Relaxed structures from a DFT study of CCCC adsorbed on Si-terminated NbSi2(10-12)

They can include metastable forms and reference structures, such as a clean host or a free molecule. Learned potentials proposed many of the starting structures, and made any amorphous part.

A slab (C4Nb27Si60), relaxed in rev-vdW-DF2 with the first 45 atoms held:
91
Lattice="14.3393 0 0 -4.658 10.7008 0 0 0 22.5" pbc="T T F"
Si 10.837 1.617 6
Si 6.56 2.243 6.037
Si -0.275 5.184 6
Si 9.787 5.81 6.037
Si 2.952 8.751 6
Si -1.325 9.377 6.037
Si 13.782 0.504 6.487
Si 2.67 4.071 6.487
Si 5.897 7.638 6.487
Nb 8.364 0.541 6.881
Si 4.105 1.081 6.863
Nb 11.592 4.108 6.881
Si 7.332 4.648 6.863
Nb 0.479 7.674 6.881
Si 10.559 8.215 6.863
Nb 0.284 2.986 7.313
Nb 3.511 6.553 7.313
Nb 6.738 10.12 7.313
Nb 1.702 0.082 7.744
Nb 4.929 3.648 7.744
Nb 8.156 7.215 7.744
Si 9.119 3.031 7.763
Si -1.993 6.598 7.763
Si 1.234 10.165 7.763
Si 12.238 1.901 8.138
Si 1.126 5.468 8.138
Si 4.353 9.035 8.138
Si 6.803 2.023 8.588
Si 2.526 2.649 8.626
Si 10.03 5.59 8.588
Si 5.753 6.216 8.626
Si -1.082 9.157 8.588
Si 8.981 9.783 8.626
Si 9.748 0.911 9.076
Si -1.364 4.478 9.076
Si 1.863 8.045 9.076
Nb 4.331 0.947 9.47
Si 0.071 1.487 9.451
Nb 7.558 4.514 9.47
Si 3.298 5.054 9.451
Nb 10.785 8.081 9.47
Si 6.525 8.621 9.451
Nb 10.589 3.393 9.901
Nb -0.523 6.96 9.901
Nb 2.704 10.526 9.901
Nb 11.988 0.481 10.322
Si 5.092 3.415 10.323
Nb 0.899 4.081 10.321
Si 8.313 6.989 10.311
Nb 4.127 7.633 10.308
Si -2.792 10.579 10.356
Si 8.22 2.293 10.707
Si 11.448 5.859 10.721
Si 0.339 9.42 10.717
Si 2.749 2.462 11.179
Si 12.822 3.062 11.231
Si 5.977 5.977 11.213
Si 1.721 6.638 11.156
Si 4.934 10.196 11.167
Si 9.166 9.541 11.274
Si 5.662 1.301 11.721
Si 8.965 4.852 11.733
Si -2.158 8.472 11.681
Nb 0.272 1.383 12.01
Nb 3.585 5.009 12.007
Nb 6.716 8.475 12.014
Si 10.434 1.897 12.202
Si -0.659 5.494 12.203
Si 2.537 9.082 12.196
Nb 6.603 3.754 12.402
Nb 9.809 7.282 12.399
Nb 3.191 0.331 12.586
Nb 7.917 0.884 12.854
Nb 11.262 4.414 12.878
Si 4.37 7.475 12.94
Nb 0.058 8.057 12.893
Si 11.947 0.123 13.012
Si 1.37 4.207 12.973
Si 4.229 2.739 13.164
Si 7.42 6.189 13.176
Si -3.679 9.534 13.362
Si 8.941 3.271 13.623
Si 2.056 6.597 13.582
Si -2.216 6.883 13.624
Si 4.971 9.82 13.598
Si 0.977 10.458 13.631
C 1.393 1.418 13.947
C 0.786 2.74 13.861
Si -1.138 2.772 13.941
C 13.307 0.89 13.959
C 0.32 0.412 14.089

A slab (C4Nb27Si60), relaxed in rev-vdW-DF2 with the first 45 atoms held:
91
Lattice="14.3393 0 0 -4.658 10.7008 0 0 0 22.5" pbc="T T F"
Si 10.837 1.617 6
Si 6.56 2.243 6.037
Si -0.275 5.184 6
Si 9.787 5.81 6.037
Si 2.952 8.751 6
Si -1.325 9.377 6.037
Si 13.782 0.504 6.487
Si 2.67 4.071 6.487
Si 5.897 7.638 6.487
Nb 8.364 0.541 6.881
Si 4.105 1.081 6.863
Nb 11.592 4.108 6.881
Si 7.332 4.648 6.863
Nb 0.479 7.674 6.881
Si 10.559 8.215 6.863
Nb 0.284 2.986 7.313
Nb 3.511 6.553 7.313
Nb 6.738 10.12 7.313
Nb 1.702 0.082 7.744
Nb 4.929 3.648 7.744
Nb 8.156 7.215 7.744
Si 9.119 3.031 7.763
Si -1.993 6.598 7.763
Si 1.234 10.165 7.763
Si 12.238 1.901 8.138
Si 1.126 5.468 8.138
Si 4.353 9.035 8.138
Si 6.803 2.023 8.588
Si 2.526 2.649 8.626
Si 10.03 5.59 8.588
Si 5.753 6.216 8.626
Si -1.082 9.157 8.588
Si 8.981 9.783 8.626
Si 9.748 0.911 9.076
Si -1.364 4.478 9.076
Si 1.863 8.045 9.076
Nb 4.331 0.947 9.47
Si 0.071 1.487 9.451
Nb 7.558 4.514 9.47
Si 3.298 5.054 9.451
Nb 10.785 8.081 9.47
Si 6.525 8.621 9.451
Nb 10.589 3.393 9.901
Nb -0.523 6.96 9.901
Nb 2.704 10.526 9.901
Si 5.089 3.435 10.331
Nb 0.888 4.061 10.311
Si 8.326 6.99 10.337
Nb 4.107 7.62 10.333
Si -2.8 10.55 10.324
Nb 12.012 0.492 10.384
Si 8.215 2.313 10.709
Si 11.484 5.83 10.676
Si 0.343 9.437 10.715
Si 2.7 2.408 11.246
Si 12.826 3.033 11.17
Si 5.972 5.997 11.229
Si 1.702 6.635 11.176
Si 9.231 9.552 11.171
Si 4.931 10.193 11.269
Si 5.692 1.349 11.72
Si 8.951 4.857 11.659
Si -2.149 8.422 11.684
Nb 3.487 4.923 11.996
Nb 6.767 8.479 12.02
Nb 0.275 1.344 12.067
Si 10.388 1.971 12.112
Si -0.671 5.464 12.21
Si 2.569 9.083 12.249
Nb 3.367 0.194 12.407
Nb 6.574 3.801 12.441
Nb 9.836 7.339 12.439
Nb 7.953 0.956 12.854
Si 1.129 3.835 12.944
Nb 11.188 4.453 12.857
Nb 0.069 8.021 12.873
Si 4.012 7.287 13.032
Si 4.176 2.648 13.2
Si -3.591 9.777 13.168
Si 12.429 0.117 13.255
Si 12.942 2.743 13.59
Si 8.917 3.322 13.649
Si 1.74 6.195 13.6
Si 6.974 6.286 13.639
Si -2.171 6.865 13.626
Si 1.038 10.448 13.624
C 8.255 7.802 13.72
Si 5.331 10.513 13.808
C 5.607 7.581 13.917
C 7.572 9.01 14.068
C 6.12 8.873 14.225
